Relaxed structures: Pm-3m RbCaF3(110) on Im-3 IrSb3(110)

2 cells of RbCaF3(110) on 1 of IrSb3(110), with [1-11] along [1-1-1]; the film is strained by +4.7% and +4.7% in the plane and −3.5% along its normal. The learned potential PET-MAD placed the film on the substrate, for up to three pairs of terminations. DFT then relaxed up to 6 Å on each side of the interface, with the rest of the substrate held and the rest of the film rigid, and the same atoms of each slab alone.

The interface (12 Ca, 36 F, 16 Ir, 12 Rb and 48 Sb atoms), relaxed in r2SCAN+rVV10:
124
Lattice="8.0458 0 0 -2.682 7.5857 0 0 0 57.6" pbc="T T F"
Ir 3.998 0.118 6.691
Sb 2.631 2.128 7.313
Sb 4.612 4.264 7.378
Sb 0.064 5.656 7.472
Sb 5.437 0.147 8.709
Sb 6.89 2.585 8.67
Sb -1.616 6.848 9.52
Ir 1.307 1.918 9.602
Sb 1.706 4.518 9.648
Ir 4.064 5.663 9.621
Sb 3.611 1.348 10.706
Sb 5.259 3.674 10.779
Sb 0.048 5.654 11.678
Sb 0.039 1.798 11.925
Sb 3.682 6.95 11.925
Ir 4.023 0 12.931
Ir -1.341 3.793 12.931
Sb 1.682 0.636 13.937
Sb 5.325 5.788 13.937
Sb 5.325 1.924 14.156
Sb 0.039 3.919 15.162
Sb 1.682 6.243 15.162
Ir 1.341 1.896 16.216
Sb 3.682 3.086 16.168
Ir 4.023 5.689 16.216
Sb 7.046 0.707 16.263
Sb -1.682 5.136 17.269
Sb -0.039 7.46 17.269
Sb 5.403 1.869 18.276
Sb 1 3.157 18.494
Sb 2.721 5.591 18.494
Ir 4.023 0 19.5
Ir -1.341 3.793 19.5
Sb 2.643 1.995 20.507
Sb 4.364 4.429 20.507
Sb -0.039 5.717 20.725
Sb 5.403 0.126 21.731
Sb 7.046 2.45 21.731
Sb -1.682 6.879 22.738
Ir 1.341 1.896 22.785
Sb 1.682 4.5 22.832
Ir 4.023 5.689 22.785
Sb 3.682 1.343 23.839
Sb 5.325 3.667 23.839
Sb 0.039 5.662 24.845
Sb 0.039 1.798 25.063
Sb 3.682 6.95 25.063
Ir 4.023 0 26.07
Ir -1.341 3.793 26.07
Sb 1.678 0.633 27.11
Sb 5.319 5.794 27.086
Sb 5.319 1.928 27.326
Sb 1.69 6.191 28.226
Sb 0.056 3.849 28.299
Ir 1.364 1.877 29.433
Sb 3.688 3.106 29.391
Ir 3.963 5.718 29.382
Sb 7.015 0.749 29.488
Sb -1.691 5.157 30.281
Sb 0.11 7.344 30.348
Sb 5.418 1.999 31.512
Sb 2.428 5.768 31.596
Sb 0.96 3.152 31.755
Ir -1.365 3.992 32.439
F -1.294 5.901 33.562
F 3.762 2.609 34.134
F 6.869 3.314 34.722
Rb 1.643 1.09 34.785
Ca 5.432 1.424 34.837
Rb 4.346 5.118 34.931
Ca 0.33 5.19 34.867
F 1.505 7.097 35.096
F 7.121 0.321 35.994
F 1.665 4.057 36.177
F -1.003 5.959 36.439
F 4.647 2.197 36.708
F 1.612 1.319 37.808
Ca 2.959 3.222 37.803
F 4.23 5.178 37.827
Ca -2.448 7.045 37.79
Rb -1.076 3.29 37.871
Rb 1.545 7.103 37.937
F 6.941 0.4 39.331
F 4.26 2.296 39.331
F 1.578 4.193 39.331
F -1.104 6.089 39.331
Rb 1.578 1.348 40.845
Ca 5.601 1.348 40.845
F -1.104 3.245 40.845
Ca 0.237 5.141 40.845
Rb 4.26 5.141 40.845
F 1.577 7.037 40.845
F 6.941 0.4 42.36
F 4.26 2.296 42.36
F 1.578 4.193 42.36
F -1.104 6.089 42.36
F 1.578 1.348 43.874
Rb -1.104 3.245 43.874
Ca 2.919 3.245 43.874
F 4.26 5.141 43.874
Ca -2.445 7.037 43.874
Rb 1.577 7.037 43.874
F 6.941 0.4 45.389
F 4.26 2.296 45.389
F 1.578 4.193 45.389
F -1.104 6.089 45.389
Rb 1.619 1.33 46.83
Rb 4.301 5.123 46.83
Ca 5.622 1.334 46.931
F -1.122 3.26 46.906
Ca 0.258 5.127 46.931
F 1.56 7.053 46.906
F 7.186 0.225 48.112
F 1.822 4.018 48.112
F 4.477 2.144 48.716
F -0.887 5.937 48.716
F 1.716 1.256 49.829
Ca 2.87 3.285 49.849
F 4.398 5.049 49.829
Ca -2.494 7.078 49.849
Rb -0.945 3.143 49.916
Rb 1.737 6.936 49.916
F 6.725 0.563 50.944
F 1.361 4.356 50.944

The strained slab of Pm-3m RbCaF3(110) alone (12 Ca, 36 F and 12 Rb atoms), relaxed in r2SCAN+rVV10:
60
Lattice="8.0458 0 0 -2.682 7.5857 0 0 0 30.24" pbc="T T F"
F 4.028 2.42 6.547
F -1.339 6.213 6.551
Rb 1.761 1.182 7.572
Rb 4.437 4.975 7.569
Ca 5.518 1.366 7.657
F -1.067 3.177 7.724
Ca 0.153 5.159 7.659
F 1.617 6.968 7.721
F 7.131 0.226 8.775
F 1.769 4.016 8.772
F 4.452 2.112 9.386
F -0.906 5.909 9.388
F 1.535 1.335 10.595
Ca 2.889 3.223 10.566
F 4.219 5.126 10.593
Ca -2.475 7.015 10.567
Rb 6.881 3.24 10.673
Rb 1.515 7.04 10.674
F 6.894 0.389 12.106
F 4.212 2.285 12.106
F 1.53 4.181 12.106
F -1.152 6.078 12.106
Rb 1.53 1.337 13.62
Ca 5.553 1.337 13.62
F 6.894 3.233 13.62
Ca 0.189 5.13 13.62
Rb 4.212 5.13 13.62
F 1.53 7.026 13.62
F 6.894 0.389 15.135
F 4.212 2.285 15.135
F 1.53 4.181 15.135
F -1.152 6.078 15.135
F 1.53 1.337 16.649
Ca 2.871 3.233 16.649
Rb 6.894 3.233 16.649
F 4.212 5.13 16.649
Rb 1.53 7.026 16.649
Ca 5.553 7.026 16.649
F 6.894 0.389 18.163
F 4.212 2.285 18.163
F 1.53 4.181 18.163
F -1.152 6.078 18.163
Rb 1.572 1.319 19.605
Rb 4.254 5.112 19.605
Ca 5.574 1.323 19.706
F 6.876 3.248 19.681
Ca 0.21 5.116 19.706
F 1.512 7.041 19.681
F 7.138 0.214 20.887
F 1.774 4.007 20.887
F 4.429 2.133 21.49
F -0.935 5.926 21.49
F 1.669 1.245 22.604
Ca 2.822 3.274 22.624
F 4.351 5.038 22.604
Ca 5.504 7.067 22.624
Rb -0.992 3.132 22.691
Rb 1.69 6.924 22.691
F 6.677 0.552 23.719
F 1.313 4.345 23.719
